Relaxed structures: Fm-3m Au(100) on C2/m Lu2Si2O7(110)

12 cells of Au(100) on 4 of Lu2Si2O7(110), with [01-2] along [001]; the film is strained by +3.3% and −2.1% in the plane and −1.2% along its normal. The learned potential PET-MAD placed the film on the substrate, for up to three pairs of terminations. DFT then relaxed up to 6 Å on each side of the interface, with the rest of the substrate held and the rest of the film rigid, and the same atoms of each slab alone.

The interface (Au72Lu32O112Si32), relaxed in r2SCAN+rVV10:
248
Lattice="-9.3987 0 0 -3.2907 -10.9192 0 0 0 46.08" pbc="T T F"
O -8.382 -8.24 6.815
O -3.683 -8.24 6.815
O -9.086 -2.78 6.815
O -4.387 -2.78 6.815
O -9.932 -10.554 7.07
O -5.233 -10.554 7.07
O -10.637 -5.094 7.07
O -5.937 -5.094 7.07
Lu -6.888 -6.922 7.471
Lu -2.188 -6.922 7.471
Lu -7.592 -1.463 7.471
Lu -2.893 -1.463 7.471
Si -9.225 -9.268 7.729
Si -4.526 -9.268 7.729
Si -9.929 -3.809 7.729
Si -5.23 -3.809 7.729
O -10.343 -8.287 8.49
O -5.644 -8.287 8.49
O -6.348 -2.828 8.49
O -1.648 -2.828 8.49
O -8.268 -9.795 8.979
O -3.568 -9.795 8.979
O -8.972 -4.335 8.979
O -4.272 -4.335 8.979
O -7.577 -6.572 9.421
O -2.878 -6.572 9.421
O -8.282 -1.112 9.421
O -3.582 -1.112 9.421
Si -12.449 -10.835 10.113
Si -7.75 -10.835 10.113
Si -8.454 -5.375 10.113
Si -3.755 -5.375 10.113
Lu -10.831 -7.928 10.581
Lu -6.132 -7.928 10.581
Lu -6.837 -2.468 10.581
Lu -2.137 -2.468 10.581
O -9.697 -6.052 10.906
O -4.997 -6.052 10.906
O -5.702 -0.593 10.906
O -1.002 -0.593 10.906
O -11.541 -9.92 11.109
O -6.842 -9.92 11.109
O -7.546 -4.461 11.109
O -2.847 -4.461 11.109
O -9.408 -8.656 12.19
O -4.709 -8.656 12.19
O -7.274 -6.996 12.209
O -2.574 -6.996 12.209
O -10.113 -3.196 12.19
O -5.413 -3.196 12.19
O -7.978 -1.536 12.209
O -3.279 -1.536 12.209
Lu -10.103 -10.664 12.627
Lu -5.404 -10.664 12.627
Lu -10.807 -5.204 12.627
Lu -6.108 -5.204 12.627
Si -8.481 -7.646 13.075
Si -3.782 -7.646 13.075
Si -9.185 -2.186 13.075
Si -4.486 -2.186 13.075
O -9.408 -6.513 13.797
O -4.709 -6.513 13.797
O -5.413 -1.054 13.797
O -0.714 -1.054 13.797
O -7.753 -8.517 14.237
O -3.054 -8.517 14.237
O -8.458 -3.057 14.237
O -3.758 -3.057 14.237
O -10.798 -10.521 14.677
O -6.098 -10.521 14.677
O -6.803 -5.061 14.677
O -2.103 -5.061 14.677
Si -11.725 -9.388 15.399
Si -7.026 -9.388 15.399
Si -7.73 -3.929 15.399
Si -3.031 -3.929 15.399
Lu -10.103 -6.37 15.848
Lu -5.404 -6.37 15.848
Lu -6.108 -0.91 15.848
Lu -1.409 -0.91 15.848
O -8.233 -10.038 16.265
O -3.534 -10.038 16.265
O -10.798 -8.378 16.284
O -6.098 -8.378 16.284
O -8.938 -4.578 16.265
O -4.238 -4.578 16.265
O -6.803 -2.919 16.284
O -2.103 -2.919 16.284
O -8.704 -7.127 17.432
O -4.005 -7.127 17.432
O -9.408 -1.667 17.432
O -4.709 -1.667 17.432
O -6.569 -5.467 17.451
O -1.87 -5.467 17.451
O -7.274 -0.008 17.451
O -2.574 -0.008 17.451
Lu -9.399 -9.135 17.868
Lu -4.699 -9.135 17.868
Lu -10.103 -3.676 17.868
Lu -5.404 -3.676 17.868
Si -7.777 -6.117 18.317
Si -3.078 -6.117 18.317
Si -8.481 -0.657 18.317
Si -3.782 -0.657 18.317
O -8 -10.444 19.039
O -3.3 -10.444 19.039
O -8.704 -4.984 19.039
O -4.005 -4.984 19.039
O -7.049 -6.988 19.479
O -2.35 -6.988 19.479
O -7.753 -1.529 19.479
O -3.054 -1.529 19.479
O -10.093 -8.992 19.919
O -5.394 -8.992 19.919
O -6.098 -3.532 19.919
O -1.399 -3.532 19.919
Si -11.021 -7.86 20.64
Si -6.321 -7.86 20.64
Si -7.026 -2.4 20.64
Si -2.326 -2.4 20.64
Lu -8.694 -10.301 21.089
Lu -3.995 -10.301 21.089
Lu -9.399 -4.841 21.089
Lu -4.699 -4.841 21.089
O -7.529 -8.509 21.506
O -2.829 -8.509 21.506
O -10.093 -6.85 21.525
O -5.394 -6.85 21.525
O -8.233 -3.05 21.506
O -3.534 -3.05 21.506
O -6.098 -1.39 21.525
O -1.399 -1.39 21.525
O -3.299 -5.581 22.528
O -8.683 -0.126 22.518
O -7.997 -5.578 22.603
O -4.008 -0.115 22.637
O -9.812 -9.419 22.763
O -5.109 -9.439 22.801
O -10.51 -3.969 22.769
O -5.825 -3.97 22.787
Lu -8.659 -7.586 23.118
Lu -3.934 -7.592 23.097
Lu -9.337 -2.124 23.086
Lu -4.671 -2.138 23.116
Si -11.042 -10.161 23.52
Si -2.366 -4.678 23.516
Si -6.374 -10.086 23.598
Si -7.073 -4.651 23.579
O -11.923 -9.042 24.326
O -7.238 -8.9 24.321
O -7.946 -3.493 24.332
O -3.228 -3.529 24.298
O -1.837 -5.875 24.494
O -7.155 -0.434 24.464
O -6.497 -5.739 24.651
O -2.554 -0.212 24.739
O -9.812 -1.702 25.13
O -4.457 -7.303 25.18
O -9.133 -7.224 25.214
O -5.12 -1.842 25.238
Si -10.317 -6.24 25.809
Si -6.273 -0.801 25.801
Si -5.539 -6.262 25.863
Si -1.547 -0.785 25.889
Lu -7.945 -8.566 26.326
Lu -3.213 -8.611 26.278
Lu -3.865 -3.159 26.296
Lu -8.7 -3.091 26.29
O -8.955 -10.37 26.396
O -9.746 -4.878 26.417
O -4.796 -5.013 26.544
O -4.152 -10.465 26.656
O -11.203 -7.157 26.789
O -2.31 -1.859 26.822
O -7.208 -1.658 26.802
O -6.42 -7.181 26.862
Au -5.537 -7.47 29.04
Au -1.081 -2.838 29.036
Au -6.664 -10.082 29.062
Au -9.402 -9.121 29.07
Au -8.642 -6.445 29.079
Au -2.094 -5.494 29.076
Au -4.925 -4.564 29.06
Au -7.763 -3.791 29.121
Au -4.173 -1.855 29.087
Au -6.945 -0.969 29.084
Au -0.353 -0.076 29.072
Au -2.797 -8.299 29.206
Au -3.05 -3.694 31.037
Au -2.239 -0.982 31.033
Au -11.206 -10.12 31.118
Au -4.737 -9.196 31.09
Au -7.556 -8.247 31.072
Au -10.404 -7.341 31.149
Au -3.905 -6.428 31.086
Au -6.707 -5.579 31.06
Au -9.627 -4.629 31.112
Au -5.936 -2.825 31.111
Au -8.796 -1.884 31.091
Au -5.126 -0.085 31.117
Au -6.56 -10.09 33.106
Au -9.4 -9.177 33.135
Au -2.868 -8.271 33.115
Au -5.724 -7.368 33.121
Au -8.56 -6.435 33.125
Au -2.072 -5.529 33.116
Au -4.908 -4.62 33.124
Au -7.773 -3.715 33.109
Au -1.237 -2.804 33.112
Au -4.056 -1.909 33.106
Au -6.946 -1.008 33.136
Au -0.416 -0.062 33.12
Au -11.251 -10.087 35.144
Au -4.711 -9.178 35.144
Au -7.57 -8.268 35.144
Au -10.429 -7.358 35.144
Au -3.889 -6.448 35.144
Au -6.747 -5.538 35.144
Au -9.606 -4.628 35.144
Au -3.066 -3.718 35.144
Au -5.925 -2.808 35.144
Au -8.783 -1.898 35.144
Au -2.243 -0.988 35.144
Au -5.102 -0.078 35.144
Au -6.554 -10.095 37.188
Au -9.413 -9.185 37.188
Au -2.873 -8.275 37.188
Au -5.732 -7.365 37.188
Au -8.591 -6.455 37.188
Au -2.05 -5.545 37.188
Au -4.909 -4.635 37.188
Au -7.768 -3.725 37.188
Au -1.228 -2.815 37.188
Au -4.086 -1.905 37.188
Au -6.945 -0.995 37.188
Au -0.405 -0.085 37.188
Au -11.253 -10.094 39.202
Au -4.713 -9.184 39.202
Au -7.572 -8.274 39.202
Au -10.431 -7.364 39.202
Au -3.89 -6.454 39.202
Au -6.749 -5.544 39.202
Au -9.608 -4.634 39.202
Au -3.068 -3.724 39.202
Au -5.926 -2.814 39.202
Au -8.785 -1.904 39.202
Au -2.245 -0.994 39.202
Au -5.104 -0.085 39.202

The strained slab of Fm-3m Au(100) alone (Au72), relaxed in r2SCAN+rVV10:
72
Lattice="-9.3987 0 0 -3.2907 -10.9192 0 0 0 24" pbc="T T F"
Au -6.553 -10.075 6.956
Au -9.412 -9.165 6.956
Au -2.872 -8.255 6.956
Au -5.731 -7.345 6.956
Au -8.589 -6.435 6.956
Au -2.049 -5.525 6.956
Au -4.908 -4.615 6.956
Au -7.767 -3.705 6.956
Au -1.227 -2.795 6.956
Au -4.085 -1.885 6.956
Au -6.944 -0.975 6.956
Au -0.404 -0.065 6.956
Au -11.253 -10.075 8.953
Au -4.713 -9.165 8.953
Au -7.572 -8.255 8.953
Au -10.431 -7.345 8.953
Au -3.89 -6.435 8.953
Au -6.749 -5.525 8.953
Au -9.608 -4.615 8.953
Au -3.068 -3.705 8.953
Au -5.926 -2.795 8.953
Au -8.785 -1.885 8.953
Au -2.245 -0.975 8.953
Au -5.104 -0.065 8.953
Au -6.554 -10.073 10.981
Au -9.413 -9.164 10.981
Au -2.873 -8.254 10.981
Au -5.731 -7.344 10.981
Au -8.59 -6.434 10.981
Au -2.05 -5.524 10.981
Au -4.909 -4.614 10.981
Au -7.767 -3.704 10.981
Au -1.227 -2.794 10.981
Au -4.086 -1.884 10.981
Au -6.945 -0.974 10.981
Au -0.405 -0.064 10.981
Au -11.253 -10.073 13.015
Au -4.713 -9.163 13.015
Au -7.572 -8.253 13.015
Au -10.43 -7.343 13.015
Au -3.89 -6.433 13.015
Au -6.749 -5.523 13.015
Au -9.608 -4.613 13.015
Au -3.068 -3.703 13.015
Au -5.926 -2.793 13.015
Au -8.785 -1.883 13.015
Au -2.245 -0.974 13.015
Au -5.104 -0.064 13.015
Au -6.556 -10.08 15.059
Au -9.415 -9.17 15.059
Au -2.875 -8.26 15.059
Au -5.733 -7.35 15.059
Au -8.592 -6.44 15.059
Au -2.052 -5.53 15.059
Au -4.911 -4.62 15.059
Au -7.77 -3.711 15.059
Au -1.229 -2.801 15.059
Au -4.088 -1.891 15.059
Au -6.947 -0.981 15.059
Au -0.407 -0.071 15.059
Au -11.255 -10.079 17.073
Au -4.715 -9.169 17.073
Au -7.573 -8.259 17.073
Au -10.432 -7.349 17.073
Au -3.892 -6.439 17.073
Au -6.751 -5.529 17.073
Au -9.61 -4.62 17.073
Au -3.069 -3.71 17.073
Au -5.928 -2.8 17.073
Au -8.787 -1.89 17.073
Au -2.247 -0.98 17.073
Au -5.105 -0.07 17.073
